Relaxed structures from a DFT study of the Σ13 (510)[001] symmetric tilt grain boundary in θ-CuAl2

They can include metastable forms and reference structures, such as a clean host or a free molecule. Learned potentials proposed many of the starting structures, and made any amorphous part.

One form of the boundary (88 Al and 44 Cu atoms), relaxed in r2SCAN:
132
Lattice="4.7997 0 0 -2.3999 15.3006 0 0 0 25.9361" pbc="T T T"
Al 1.758 6.351 0.039
Al -0.603 4.46 0.427
Cu 0.537 8.543 0.59
Cu 2.933 8.549 0.572
Al -0.527 12.585 0.777
Al 1.797 10.734 1.132
Al 1.843 0.455 1.231
Al 1.875 13.852 1.614
Cu 3.012 2.645 1.766
Cu 0.613 2.659 1.788
Al -0.721 6.725 1.889
Al 1.726 4.83 2.267
Al -0.617 9.883 2.38
Al 1.691 8.01 2.767
Cu 0.692 12.029 3.006
Cu -1.721 12.058 2.958
Al 4.258 0.836 3.065
Al -0.378 14.231 3.45
Al 4.131 3.977 3.611
Al 1.914 2.185 3.963
Cu 0.422 6.172 4.042
Cu 2.816 6.133 4.059
Al 1.83 10.226 4.343
Al -0.76 8.38 4.589
Al 2.054 13.4 4.787
Cu 0.813 0.303 5.037
Al -0.565 11.48 5.101
Cu 3.206 0.235 5.371
Al 1.518 4.5 5.638
Al 1.589 7.644 5.658
Al 4.293 2.433 5.867
Al 3.883 5.841 6.224
Cu 1.859 2.09 6.51
Cu 3.059 9.74 6.473
Al 0.283 13.491 6.758
Al 0.693 10.084 7.116
Al 2.718 12.15 7.344
Al -2.011 15.294 7.325
Cu -0.394 7.885 7.612
Al 3.035 3.83 7.881
Cu 2.012 7.953 7.946
Al 0.854 5.75 8.196
Al 2.84 0.73 8.394
Al 0.63 2.575 8.64
Cu -0.784 13.783 8.923
Cu 1.621 13.823 8.94
Al 3.114 9.835 9.02
Al 0.531 11.627 9.371
Al 3.222 6.58 9.533
Al 0.658 8.486 9.918
Cu -0.508 4.378 9.977
Cu 1.879 4.408 10.025
Al 0.491 0.36 10.216
Al 2.983 2.232 10.603
Al -1.874 12.481 10.715
Al 0.479 14.375 11.093
Cu -0.588 10.296 11.217
Cu 1.813 10.309 11.194
Al 0.675 6.202 11.368
Al 3.043 8.105 11.752
Al 0.597 3.084 11.851
Al 3.073 4.935 12.205
Cu 1.733 0.899 12.41
Cu 4.137 0.893 12.393
Al 0.597 12.11 12.556
Al -1.842 14.001 12.944
Al 0.642 8.95 13.007
Al 3.002 10.841 13.395
Cu -0.533 6.752 13.541
Cu 1.863 6.757 13.558
Al 2.927 2.715 13.746
Al 0.603 4.566 14.1
Al 0.557 14.846 14.199
Al 0.525 1.449 14.582
Cu -0.612 12.655 14.734
Cu 1.787 12.642 14.756
Al 3.121 8.575 14.857
Al 0.674 10.47 15.235
Al 3.017 5.418 15.348
Al 0.709 7.291 15.735
Cu 4.121 3.243 15.926
Cu 1.708 3.272 15.974
Al -1.858 14.465 16.033
Al 2.778 1.07 16.418
Al -1.731 11.324 16.58
Al 0.486 13.116 16.931
Cu 1.978 9.128 17.01
Cu -0.416 9.168 17.027
Al 0.57 5.075 17.311
Al 3.159 6.921 17.557
Al 0.346 1.901 17.755
Cu 1.587 14.998 18.005
Al 2.965 3.82 18.07
Cu -0.806 15.066 18.339
Al 0.811 7.657 18.626
Al 0.882 10.801 18.606
Al -1.893 12.867 18.835
Al -1.483 9.46 19.192
Cu -0.659 5.561 19.441
Cu 0.541 13.211 19.478
Al 2.117 1.81 19.726
Al 1.707 5.217 20.084
Al 4.411 0.006 20.293
Al -0.318 3.15 20.312
Cu 2.794 7.415 20.58
Al -0.635 11.471 20.849
Cu 0.387 7.348 20.914
Al 1.546 9.551 21.164
Al -0.44 14.571 21.362
Al 1.77 12.725 21.608
Cu 0.778 1.478 21.909
Cu 3.183 1.518 21.891
Al -0.714 5.466 21.988
Al 1.869 3.673 22.339
Al -0.822 8.72 22.501
Al 1.741 6.815 22.886
Cu 2.908 10.922 22.945
Cu 0.521 10.893 22.993
Al 1.909 14.941 23.184
Al -0.583 13.068 23.571
Al 4.274 2.82 23.683
Al 1.921 0.925 24.062
Cu 0.587 4.991 24.162
Cu 2.988 5.005 24.185
Al 1.725 9.099 24.336
Al -0.643 7.195 24.72
Al 1.803 12.216 24.819
Al -0.673 10.366 25.173
Cu -1.737 14.407 25.361
Cu 0.667 14.402 25.378
Al 1.803 3.191 25.524
Al 4.242 1.299 25.912

One form of the boundary (88 Al and 44 Cu atoms), relaxed in r2SCAN:
132
Lattice="4.7997 0 0 -2.3999 15.3006 0 0 0 25.9434" pbc="T T T"
Al 4.353 1.342 0.31
Al 1.914 6.372 0.358
Al -0.453 4.482 0.758
Cu 0.673 8.575 0.894
Cu 3.068 8.572 0.856
Al -0.447 12.623 1.09
Al 1.896 10.761 1.443
Al 1.962 0.49 1.558
Al 1.954 13.886 1.935
Cu 0.747 2.679 2.135
Cu 3.148 2.674 2.117
Al -0.557 6.756 2.204
Al 1.895 4.854 2.601
Al -0.516 9.935 2.652
Al 1.862 8.017 3.048
Cu -1.659 12.084 3.268
Cu 0.757 12.065 3.315
Al 4.406 0.851 3.414
Al -0.304 14.251 3.758
Al -0.518 4.017 3.929
Al 2.02 2.145 4.306
Cu 0.613 6.204 4.345
Cu 3.019 6.184 4.397
Al 1.855 10.242 4.622
Al -0.619 8.447 4.812
Al 2.099 13.389 5.127
Cu 0.934 0.243 5.425
Al -0.536 11.473 5.417
Cu 3.33 0.276 5.665
Al 1.774 4.473 5.868
Al 1.752 7.694 5.89
Al 4.399 2.473 6.234
Cu -0.603 5.091 6.315
Cu 3.017 9.721 6.795
Cu 1.942 2.02 6.875
Al 0.15 13.596 6.999
Al 0.613 10.01 7.441
Al -0.71 7.542 7.517
Al 2.611 12.123 7.64
Al -2.098 15.292 7.679
Al 3.044 3.851 8.2
Cu 1.719 7.887 8.254
Al 0.733 5.521 8.385
Al 2.769 0.672 8.797
Al 0.624 2.532 8.986
Cu -0.883 13.714 9.227
Cu 1.516 13.772 9.239
Al 2.875 9.786 9.351
Al 0.405 11.569 9.674
Al 3.015 6.549 9.87
Al 0.457 8.485 10.236
Cu -0.593 4.359 10.317
Cu 1.792 4.368 10.334
Al 0.384 0.302 10.542
Al 2.902 2.214 10.958
Al 2.793 12.455 11.036
Al 0.377 14.328 11.408
Cu -0.75 10.277 11.527
Cu 1.651 10.3 11.544
Al 0.567 6.187 11.66
Al 2.883 8.095 12.068
Al 0.512 3.048 12.182
Al 2.964 4.903 12.52
Cu 4.045 0.848 12.724
Cu 1.638 0.852 12.732
Al 0.455 12.081 12.905
Al 0.486 8.929 13.33
Al -1.953 13.959 13.281
Al 2.853 10.818 13.73
Cu -0.668 6.728 13.828
Cu 1.727 6.726 13.866
Al 2.847 2.677 14.062
Al 0.503 4.539 14.414
Al 0.438 14.811 14.529
Al 0.446 1.414 14.906
Cu -0.748 12.627 15.089
Cu 1.653 12.622 15.107
Al 2.957 8.545 15.175
Al 2.915 5.365 15.623
Al 0.505 10.446 15.573
Al 0.538 7.283 16.02
Cu 4.058 3.217 16.24
Cu 1.643 3.236 16.287
Al -2.006 14.45 16.385
Al 2.704 1.049 16.73
Al 2.918 11.283 16.901
Cu 1.787 9.097 17.317
Al 0.38 13.156 17.278
Cu -0.619 9.116 17.369
Al 0.544 5.059 17.594
Al 3.019 6.854 17.783
Al 0.301 1.912 18.098
Al 2.936 3.827 18.389
Cu 1.466 15.058 18.396
Cu -0.931 15.024 18.636
Al 0.626 10.827 18.84
Al 0.648 7.607 18.862
Al -1.999 12.827 19.205
Cu 3.003 10.209 19.287
Cu -0.617 5.58 19.766
Cu 0.458 13.281 19.847
Al 2.25 1.705 19.971
Al 1.787 5.291 20.413
Al 3.11 7.759 20.488
Al -0.211 3.178 20.612
Al 4.498 0.008 20.65
Cu 0.681 7.414 21.226
Al -0.644 11.45 21.172
Al 1.667 9.78 21.357
Al -0.369 14.629 21.768
Al 1.776 12.769 21.958
Cu 0.884 1.529 22.21
Cu 3.283 1.587 22.198
Al -0.475 5.515 22.323
Al 1.995 3.732 22.646
Al -0.615 8.752 22.841
Al 1.943 6.815 23.208
Cu 0.608 10.933 23.306
Cu 2.993 10.941 23.289
Al 2.016 14.999 23.513
Al -0.503 13.086 23.93
Al -0.393 2.846 24.007
Al 2.023 0.973 24.38
Cu 0.749 5 24.515
Cu 3.15 5.023 24.498
Al 1.833 9.114 24.631
Al -0.483 7.206 25.04
Al 1.888 12.253 25.154
Al -0.564 10.398 25.492
Cu 0.762 14.448 25.704
Cu -1.645 14.452 25.696
Al 1.944 3.22 25.877

One form of the boundary (88 Al and 44 Cu atoms), relaxed in r2SCAN:
132
Lattice="4.7997 0 0 -2.3999 15.3006 0 0 0 25.9728" pbc="T T T"
Cu 2.893 8.636 0.048
Cu 0.497 8.642 0.064
Al -0.595 12.66 0.203
Al 1.723 0.59 0.564
Al 1.751 10.826 0.597
Al 1.803 13.908 1.03
Cu 2.916 2.736 1.194
Cu 0.514 2.765 1.175
Al -0.761 6.813 1.346
Al 1.654 4.916 1.7
Al -0.648 9.988 1.869
Al 1.652 8.129 2.258
Al 4.144 0.924 2.426
Cu -1.774 12.118 2.373
Cu 0.633 12.149 2.491
Al -0.544 14.329 2.711
Al 4.073 4.028 3.059
Al 1.758 2.268 3.363
Cu 0.38 6.247 3.49
Cu 2.78 6.177 3.504
Al 1.752 10.353 3.864
Al -0.795 8.457 4.059
Cu 0.639 0.347 4.413
Al 2.257 13.261 4.362
Cu -0.665 11.267 4.537
Al 3.037 0.088 4.95
Al 1.507 4.523 5.075
Al 1.545 7.64 5.125
Al 4.296 2.485 5.305
Al 3.864 5.835 5.672
Cu 1.869 2.051 5.94
Cu 2.948 9.598 5.978
Al 0.435 12.968 6.215
Al 0.569 10.075 6.461
Al -1.796 15.179 6.74
Al 2.866 11.952 6.809
Cu -0.396 7.829 7.118
Al 3.046 3.793 7.331
Cu 2.002 7.845 7.424
Al 0.834 5.668 7.66
Al 3.002 0.645 7.829
Al 0.649 2.487 8.087
Cu -0.625 13.685 8.334
Cu 1.78 13.711 8.342
Al 3.16 9.705 8.502
Al 0.626 11.526 8.823
Al 3.221 6.495 9.019
Cu -0.483 4.301 9.437
Al 0.698 8.372 9.412
Cu 1.9 4.32 9.482
Al 0.632 0.256 9.637
Al 3.046 2.147 10.028
Al -1.763 12.38 10.132
Al 0.615 14.292 10.5
Cu 1.883 10.21 10.641
Cu -0.517 10.207 10.676
Al 0.705 6.103 10.859
Al 3.1 8.011 11.239
Al 0.653 3.004 11.307
Al 3.106 4.86 11.667
Cu 1.831 0.814 11.842
Cu 4.238 0.816 11.804
Al 0.681 12.029 11.981
Al -1.733 13.904 12.347
Al 0.699 8.853 12.468
Al 3.081 10.747 12.835
Cu -0.493 6.664 13.035
Cu 1.903 6.659 13.05
Al 2.995 2.641 13.189
Al 0.649 4.475 13.584
Al 0.677 14.711 13.551
Al 0.597 1.393 14.016
Cu 1.886 12.536 14.161
Cu -0.517 12.565 14.181
Al 3.161 8.488 14.332
Al 0.746 10.384 14.686
Al 3.048 5.313 14.856
Al 0.748 7.171 15.244
Cu 4.174 3.183 15.359
Al -1.744 14.377 15.412
Cu 1.767 3.152 15.477
Al 2.944 0.971 15.698
Al -1.673 11.273 16.045
Al 0.642 13.032 16.349
Cu -0.38 9.124 16.49
Cu 2.02 9.053 16.477
Al 0.647 4.948 16.85
Al 3.195 6.843 17.045
Al 0.143 2.039 17.348
Cu 1.76 14.953 17.399
Cu 3.065 4.034 17.523
Al -0.638 15.213 17.936
Al 0.855 7.661 18.112
Al 0.893 10.777 18.062
Al -1.896 12.816 18.292
Al -1.465 9.465 18.658
Cu 0.531 13.25 18.927
Cu -0.548 5.703 18.965
Al 1.965 2.332 19.201
Al 1.831 5.226 19.447
Al 4.196 0.122 19.726
Al -0.466 3.348 19.795
Cu 2.796 7.472 20.104
Al -0.646 11.507 20.318
Cu 0.398 7.456 20.41
Al 1.566 9.633 20.647
Al -0.602 14.656 20.815
Al 1.751 12.814 21.073
Cu 0.62 1.59 21.328
Cu 3.025 1.616 21.32
Al -0.76 5.596 21.488
Al 1.774 3.775 21.809
Al -0.821 8.806 22.005
Al 1.702 6.928 22.398
Cu 2.883 11 22.423
Cu 0.5 10.981 22.469
Al 1.768 15.045 22.624
Al -0.647 13.154 23.014
Al 4.162 2.92 23.118
Al 1.785 1.009 23.487
Cu 0.516 5.09 23.627
Cu 2.917 5.093 23.662
Al 1.695 9.198 23.846
Al -0.7 7.289 24.225
Al 1.746 12.297 24.294
Al -0.706 10.441 24.653
Cu -1.838 14.485 24.79
Cu 0.569 14.487 24.828
Al 1.719 3.271 24.967
Al 4.133 1.396 25.334
Al 1.701 6.448 25.454
Al -0.681 4.554 25.822

The cleaved cell (88 Al and 44 Cu atoms), relaxed in r2SCAN:
132
Lattice="4.7997 0 0 -2.3999 15.3006 0 0 0 38.9434" pbc="T T F"
Al 0.476 0.176 6.755
Al 0.689 4.904 6.871
Al 3.109 3.596 7.149
Al 2.838 11.642 7.54
Al 2.884 0.729 7.603
Al 0.725 2.5 8.067
Cu -0.755 13.785 8.145
Cu 1.652 13.801 8.145
Al 2.572 9.11 8.244
Al 3.651 6.477 8.278
Cu 1.316 6.853 8.258
Al 0.433 11.741 8.808
Cu 1.904 4.547 9.24
Cu -0.504 4.32 9.34
Al 0.192 8.612 9.303
Al 0.476 0.275 9.556
Al 2.988 2.246 9.86
Al 2.794 12.611 10.149
Al 0.467 14.386 10.346
Cu 1.559 10.322 10.472
Cu -0.88 10.382 10.471
Al 0.54 6.186 10.657
Al 2.797 8.078 10.95
Al 0.619 3.082 11.127
Al 2.978 4.928 11.478
Cu 1.707 0.894 11.681
Cu 4.103 0.894 11.695
Al 0.411 12.125 11.889
Al 0.411 8.981 12.277
Al -1.92 14.043 12.329
Al 2.805 10.871 12.682
Cu -0.706 6.779 12.78
Cu 1.699 6.779 12.793
Al 2.875 2.715 13.026
Al 0.487 4.586 13.373
Al 0.474 14.851 13.498
Al 0.473 1.453 13.863
Al 2.939 8.584 14.13
Cu -0.74 12.661 14.077
Cu 1.656 12.653 14.084
Al 0.518 10.479 14.534
Al 2.893 5.419 14.58
Al 0.522 7.319 14.97
Cu 1.641 3.275 15.235
Cu 4.057 3.257 15.196
Al -2.004 14.477 15.364
Al 2.701 1.094 15.716
Al 2.92 11.323 15.89
Cu 1.787 9.13 16.276
Cu -0.619 9.154 16.311
Al 0.388 13.167 16.269
Al 0.54 5.098 16.55
Al 3.008 6.893 16.746
Al 0.299 1.942 17.061
Al 2.929 3.859 17.34
Cu 1.464 15.088 17.364
Cu -0.931 15.047 17.601
Al 0.633 7.641 17.814
Al 0.632 10.849 17.815
Al -1.994 12.854 18.189
Cu 3.01 10.224 18.266
Cu -0.63 5.611 18.724
Cu 0.463 13.314 18.834
Al 2.256 1.724 18.928
Al 1.771 5.329 19.346
Al 3.103 7.786 19.463
Al 4.495 0.023 19.623
Al -0.212 3.204 19.573
Cu 0.676 7.456 20.175
Al -0.637 11.474 20.152
Al 1.677 9.818 20.342
Al -0.376 14.648 20.76
Al 1.781 12.803 20.944
Cu 0.88 1.55 21.175
Cu 3.279 1.606 21.158
Al -0.481 5.568 21.266
Al 1.995 3.765 21.577
Al -0.592 8.797 21.809
Al 1.943 6.883 22.154
Cu 0.612 10.979 22.296
Cu 3 10.982 22.28
Al 2.007 15.025 22.517
Al -0.39 2.888 22.947
Al -0.506 13.128 22.936
Al 2.009 0.974 23.35
Cu 0.752 5.048 23.439
Cu 3.151 5.078 23.418
Al 1.84 9.165 23.618
Al -0.463 7.265 24.004
Al 1.88 12.269 24.17
Al -0.547 10.478 24.504
Cu -1.658 14.464 24.723
Cu 0.75 14.465 24.723
Al 1.946 3.263 24.784
Al 4.348 1.36 25.189
Al 1.927 6.428 25.24
Al -0.454 4.514 25.61
Cu 0.705 8.642 25.807
Cu 3.101 8.638 25.782
Al -0.454 12.671 26.129
Al 1.917 10.83 26.446
Al 1.948 0.543 26.465
Al 1.946 13.891 26.932
Cu 0.735 2.705 26.975
Cu 3.148 2.713 26.958
Al -0.478 6.79 27.049
Al 1.924 4.87 27.437
Al -0.484 9.995 27.597
Al 1.92 8.05 27.962
Al 4.365 0.899 28.358
Cu -1.649 12.115 28.369
Cu 0.751 12.099 28.392
Al -0.411 14.407 28.661
Al -0.474 4.004 28.774
Al 1.96 2.134 29.081
Cu 0.703 6.165 29.2
Cu 3.124 6.182 29.162
Al 1.951 10.181 29.649
Al -0.416 8.395 29.653
Al 1.993 13.61 30.018
Al -0.476 11.232 30.537
Cu 0.819 0.425 30.588
Cu 3.195 0.429 30.587
Al 1.967 7.335 30.963
Al -0.366 2.448 31.249
Cu 3.399 4.712 31.174
Al 1.014 4.739 31.345
Al -0.402 13.716 31.382
Cu 2.052 2.538 31.474
Cu 3.228 9.278 31.715
Al -0.442 6.932 31.971
Al 0.826 9.461 32.188

The cleaved cell (88 Al and 44 Cu atoms), relaxed in r2SCAN:
132
Lattice="4.7997 0 0 -2.3999 15.3006 0 0 0 38.9434" pbc="T T F"
Cu 2.936 9.734 6.712
Al 0.547 10.054 7.175
Al -0.743 7.656 7.35
Al 0.461 0.175 7.447
Al 2.829 11.928 7.64
Cu 1.661 7.775 7.779
Al 2.927 3.722 8.026
Al 0.59 5.473 8.225
Al 2.861 0.774 8.292
Al 0.518 2.576 8.725
Cu -0.742 13.78 8.836
Cu 1.648 13.796 8.846
Al 2.86 9.58 9.177
Al 0.456 11.618 9.416
Al 2.894 6.514 9.576
Al 0.453 8.438 9.903
Al 0.471 0.278 10.239
Cu -0.672 4.387 10.153
Cu 1.72 4.364 10.19
Al 2.9 2.191 10.599
Al -1.939 12.434 10.664
Al 0.472 14.323 11.047
Cu -0.727 10.269 11.276
Cu 1.657 10.267 11.269
Al 0.52 6.214 11.425
Al 2.89 8.073 11.799
Al 0.495 3.031 11.931
Al 2.929 4.933 12.321
Cu 1.676 0.837 12.408
Cu 4.081 0.843 12.398
Al 0.471 12.098 12.588
Al -1.927 13.925 12.927
Al 0.493 8.934 13.075
Al 2.866 10.818 13.444
Cu -0.679 6.744 13.612
Cu 1.715 6.744 13.631
Al 2.862 2.655 13.784
Al 0.496 4.537 14.166
Al 0.472 14.792 14.19
Al 0.455 1.393 14.596
Cu -0.733 12.626 14.795
Cu 1.666 12.616 14.803
Al 2.951 8.56 14.936
Al 0.521 10.447 15.318
Al 2.901 5.354 15.387
Al 0.538 7.287 15.789
Cu 1.637 3.209 16.017
Cu 4.057 3.19 15.971
Al -2 14.426 16.097
Al 2.703 1.02 16.433
Al 2.923 11.284 16.63
Al 0.389 13.127 16.995
Cu -0.616 9.12 17.117
Cu 1.79 9.1 17.069
Al 0.543 5.045 17.335
Al 3.016 6.857 17.534
Al 0.301 1.892 17.832
Al 2.935 3.823 18.116
Cu 1.471 15.038 18.103
Cu -0.926 15 18.344
Al 0.644 7.605 18.605
Al 0.632 10.82 18.586
Al -1.992 12.812 18.934
Cu 3.007 10.19 19.04
Cu -0.623 5.571 19.511
Cu 0.464 13.264 19.569
Al 2.269 1.67 19.67
Al 1.78 5.298 20.128
Al 3.11 7.751 20.245
Al -0.195 3.174 20.337
Al 2.108 15.285 20.361
Al -0.643 11.442 20.917
Cu 0.68 7.413 20.966
Al 1.667 9.775 21.107
Al -0.364 14.613 21.485
Al 1.775 12.754 21.685
Cu 0.889 1.519 21.92
Cu 3.287 1.574 21.902
Al -0.479 5.528 22.055
Al 1.995 3.731 22.364
Al -0.601 8.742 22.603
Al 1.938 6.849 22.95
Cu 2.994 10.928 23.041
Cu 0.609 10.925 23.059
Al 2.026 14.991 23.223
Al -0.495 13.084 23.647
Al -0.386 2.867 23.69
Al 2.031 0.973 24.078
Cu 0.746 5.025 24.237
Cu 3.147 5.045 24.214
Al 1.82 9.119 24.416
Al -0.496 7.215 24.82
Al 1.896 12.257 24.89
Al -0.57 10.397 25.258
Cu -1.628 14.46 25.413
Cu 0.78 14.463 25.412
Al 1.944 3.24 25.56
Al 4.372 1.359 25.932
Al 1.895 6.375 26.062
Al -0.447 4.521 26.416
Cu 0.649 8.578 26.617
Cu 3.047 8.578 26.595
Al -0.399 12.658 26.759
Al 1.922 10.779 27.142
Al 1.969 0.545 27.16
Al 2.001 13.922 27.601
Cu 0.748 2.694 27.735
Cu 3.156 2.702 27.713
Al -0.643 6.742 27.945
Al 1.836 4.884 28.321
Al -0.479 9.939 28.401
Al 1.775 7.975 28.762
Cu -1.584 12.141 28.934
Cu 0.808 12.131 28.989
Al 4.452 0.89 29.102
Al -0.291 14.396 29.345
Al -0.527 4.021 29.495
Al 2.016 2.151 29.858
Cu 2.866 6.178 30.196
Cu 0.435 6.262 30.158
Al 1.992 10.255 30.189
Al -0.731 8.46 30.679
Al 2.135 13.537 30.674
Al -0.406 11.183 31.05
Cu 1.003 0.315 31.289
Cu 3.381 0.353 31.317
Al 1.426 4.569 31.593
Al 1.668 7.906 31.57
Cu 3.802 4.523 31.814
Al -0.234 13.599 32.039
Al -0.047 2.34 32.053
Cu 2.372 2.436 32.232
